Relaxed structures: CdTe/CdS0.375Te0.625 on CdTe(110)

Each layer is strained to the substrate's lattice, and an alloy is one quasirandom cell.

Bulk CdS0.375Te0.625, strained in its (110) plane (CdS0.375Te0.625), relaxed in r2SCAN+rVV10:
{"group": "Pm", "cell": {"a": 8.57, "b": 9.232, "c": 13.056, "beta": 90.0}, "sites": [["Cd", "1a", 0.3789, 0, 0.2457], ["Cd", "1a", 0.3925, 0, 0.7551], ["Cd", "1a", 0.8554, 0, 0.759], ["Cd", "1a", 0.8733, 0, 0.2673], ["Cd", "1b", 0.3748, 0.5, 0.7412], ["Cd", "1b", 0.3912, 0.5, 0.2347], ["Cd", "1b", 0.856, 0.5, 0.2545], ["Cd", "1b", 0.8747, 0.5, 0.7442], ["Cd", "2c", 0.1273, 0.229, 0.4843], ["Cd", "2c", 0.1448, 0.25, 0.0151], ["Cd", "2c", 0.6079, 0.2317, 0.0009], ["Cd", "2c", 0.6216, 0.2507, 0.4727], ["S", "1a", 0.1337, 0, 0.3685], ["S", "1a", 0.6168, 0, 0.3717], ["S", "1a", 0.6196, 0, 0.8853], ["S", "1b", 0.6149, 0.5, 0.3707], ["S", "2c", 0.3836, 0.2447, 0.1357], ["Te", "1a", 0.1284, 0, 0.8861], ["Te", "1b", 0.1286, 0.5, 0.886], ["Te", "1b", 0.1323, 0.5, 0.3726], ["Te", "1b", 0.6212, 0.5, 0.8855], ["Te", "2c", 0.3806, 0.2439, 0.6216], ["Te", "2c", 0.869, 0.2435, 0.6203], ["Te", "2c", 0.869, 0.2443, 0.1353]]}

A superlattice of the two layers (64 Cd, 12 S and 52 Te atoms), relaxed in r2SCAN:
128
Lattice="9.232 0 0 0 13.056 0 0 0 35.6046" pbc="T T T"
Cd 0.001 0.027 1.147
Cd 4.615 0.027 1.147
Te 6.924 4.94 1.137
Te 2.308 11.435 1.099
Te 2.308 4.936 1.168
Cd 0.005 6.58 1.23
Cd 4.611 6.58 1.23
Te 6.924 11.434 1.173
Cd 6.924 3.296 3.439
Cd 2.308 9.84 3.441
Te 4.621 1.65 3.465
Te 9.227 1.65 3.465
Cd 2.308 3.273 3.459
Te 4.618 8.214 3.516
Te 9.23 8.214 3.516
Cd 6.924 9.85 3.506
Cd 0.003 0.039 5.789
Cd 4.613 0.039 5.789
Te 2.308 4.911 5.776
Te 6.924 4.919 5.76
Cd 0.003 6.548 5.796
Cd 4.613 6.548 5.796
Te 2.308 11.46 5.765
Te 6.924 11.469 5.815
Te 0.003 1.668 8.097
Te 4.613 1.668 8.097
Cd 2.308 3.302 8.103
Cd 6.924 3.293 8.073
Te 0.003 8.186 8.097
Te 4.613 8.186 8.097
Cd 2.308 9.825 8.075
Cd 6.924 9.815 8.105
Cd 0.003 0.039 10.409
Cd 4.613 0.039 10.409
Te 2.308 4.908 10.434
Te 6.924 4.916 10.389
Cd 0.003 6.544 10.397
Cd 4.613 6.544 10.397
Te 2.308 11.461 10.385
Te 6.924 11.468 10.399
Te 0 1.647 12.735
Te 4.616 1.647 12.735
Cd 6.924 3.281 12.696
Te -0.001 8.207 12.679
Te 4.617 8.207 12.679
Cd 2.308 9.834 12.696
Cd 6.924 9.84 12.704
Cd 2.308 3.282 12.759
Te 6.924 4.947 14.975
Cd 0.005 6.577 14.974
Cd 4.611 6.577 14.974
Te 2.308 11.431 15.029
Te 6.924 11.433 15.037
Cd 0.007 0.017 15.054
Cd 4.609 0.017 15.054
Te 2.308 4.938 15.057
Te 0.026 1.704 17.329
Te 4.59 1.704 17.329
Cd 6.924 3.286 17.256
Te 0.025 8.127 17.33
Te 4.591 8.127 17.33
Cd 6.924 9.766 17.332
Cd 2.308 3.378 17.427
Cd 2.308 9.817 17.353
Cd 0.192 6.269 19.483
Cd 4.424 6.269 19.483
Te 6.924 11.549 19.534
S 2.308 4.765 19.603
Te 6.924 4.829 19.607
Te 2.308 11.555 19.613
Cd 4.618 0.164 19.708
Cd 9.23 0.164 19.708
Cd 6.924 9.632 21.625
S 0.049 1.742 21.747
S 4.567 1.742 21.747
Cd 2.308 3.183 21.717
Te 0.06 8.067 21.67
Te 4.556 8.067 21.67
Cd 6.924 3.034 21.821
Cd 2.308 9.814 21.843
S 2.308 4.832 23.739
S 6.924 4.813 23.734
Te 6.924 11.517 23.743
Cd 0.166 13.031 23.666
Cd 4.45 13.031 23.666
Cd 4.625 6.154 23.762
Cd 9.223 6.154 23.762
S 2.308 11.522 23.78
Cd 6.924 3.304 25.803
Cd 2.308 9.875 25.798
Te 0.049 1.737 25.895
Te 4.567 1.737 25.895
Cd 2.308 3.457 25.924
Te 0.057 8.072 25.89
Te 4.559 8.072 25.89
Cd 6.924 9.693 25.931
S 2.308 4.797 28.141
Cd 0.192 6.309 28.114
Cd 4.424 6.309 28.114
Te 2.308 11.538 28.129
Te 6.924 11.527 28.121
Te 6.924 4.847 28.166
Cd 4.619 0.163 28.252
Cd 9.228 0.163 28.252
Cd 2.308 3.183 30.229
Cd 6.924 9.645 30.243
S 0.049 1.749 30.289
S 4.567 1.749 30.289
Te 0.056 8.075 30.306
Te 4.56 8.075 30.306
Cd 6.924 3.047 30.379
Cd 2.308 9.824 30.385
Cd 0.163 13.044 32.204
Cd 4.453 13.044 32.204
S 2.308 4.817 32.265
S 6.924 4.796 32.328
S 2.308 11.54 32.321
Te 6.924 11.55 32.336
Cd 4.625 6.137 32.388
Cd 9.223 6.137 32.388
Cd 2.308 9.874 34.325
Cd 6.924 3.306 34.415
Cd 2.308 3.384 34.401
Te 0.03 1.699 34.467
Te 4.586 1.699 34.467
Te 0.038 8.118 34.468
Te 4.578 8.118 34.468
Cd 6.924 9.72 34.505
